Relaxed surfaces of LaNO4 (P-62m)

Miller indices refer to the conventional cell with roughly a = 7.0 Å, c = 5.6 Å. A slab's termination, or an adsorbate's site, needn't be the most stable one. Unless it was free, the lattice is the bulk crystal's, which may come from another functional.

A (10-10) slab (6 La, 6 N and 24 O atoms), relaxed in r2SCAN:
36
Lattice="5.5505 0 0 0 7.0091 0 0 0 28.7514" pbc="T T F"
O 1.694 3.565 7.325
O 3.873 3.566 7.324
N 2.784 3.738 7.89
O 2.784 4.108 9.118
La 0.008 4.292 9.337
O 0.009 6.4 9.578
O 2.785 0.043 11.249
O 0.009 2.938 11.163
La 0.01 0.595 11.398
N 2.785 5.806 11.429
O 1.703 5.198 11.518
O 3.866 5.196 11.518
O 1.705 1.883 13.173
O 3.867 1.882 13.175
La 0.01 4.083 13.333
O 0.01 6.426 13.491
N 2.785 1.557 13.701
O 2.783 4.4 14.036
O 2.784 0.894 14.764
N 2.785 5.062 15.099
O 0.01 2.923 15.31
La 0.01 0.579 15.468
O 1.705 5.388 15.628
O 3.867 5.387 15.625
O 1.704 1.695 17.282
O 3.866 1.694 17.281
N 2.785 2.304 17.371
La 0.01 4.1 17.404
O 2.785 3.549 17.552
O 0.009 6.444 17.637
O 0.01 2.897 19.223
La 0.008 0.789 19.463
O 2.784 0.608 19.682
N 2.784 0.232 20.909
O 1.694 0.057 21.473
O 3.874 0.057 21.474

A (10-10) slab (9 La, 9 N and 36 O atoms), relaxed in r2SCAN with the first 22 atoms held:
54
Lattice="5.5505 0 0 0 7.0091 0 0 0 34.8215" pbc="T T F"
N 2.775 2.1 13.773
O 2.775 4.976 13.89
O 2.775 1.472 14.861
N 2.775 5.605 14.978
La 0 1.159 15.403
O 0 3.505 15.387
O 1.693 5.912 15.51
O 3.858 5.912 15.51
O 0 0 17.411
O 1.693 2.195 17.411
O 3.858 2.195 17.411
N 2.775 2.809 17.411
O 2.775 4.065 17.411
La 0 4.691 17.411
O 1.693 5.912 19.312
O 3.858 5.912 19.312
La 0 1.159 19.418
O 0 3.505 19.434
N 2.775 5.605 19.843
O 2.775 1.472 19.96
O 2.775 4.976 20.931
N 2.775 2.1 21.048
O 1.685 4.115 7.309
O 3.866 4.115 7.309
N 2.775 4.282 7.875
O 2.775 4.642 9.107
La 0 4.856 9.328
O 0 6.967 9.529
O 2.775 0.631 11.224
O 0 3.51 11.182
La 0 1.157 11.356
O 1.694 5.779 11.448
O 3.857 5.779 11.448
N 2.775 6.389 11.372
O 1.692 2.406 13.239
O 3.859 2.406 13.239
La 0 4.659 13.333
O 0 6.973 13.412
O 0 6.973 21.409
La 0 4.659 21.488
O 1.692 2.406 21.583
O 3.859 2.406 21.583
O 1.694 5.779 23.373
O 3.857 5.779 23.373
N 2.775 6.389 23.449
La 0 1.157 23.466
O 2.775 0.631 23.597
O 0 3.51 23.64
O 0 6.967 25.292
La 0 4.856 25.493
O 2.775 4.643 25.715
N 2.775 4.282 26.946
O 1.685 4.114 27.512
O 3.866 4.114 27.512
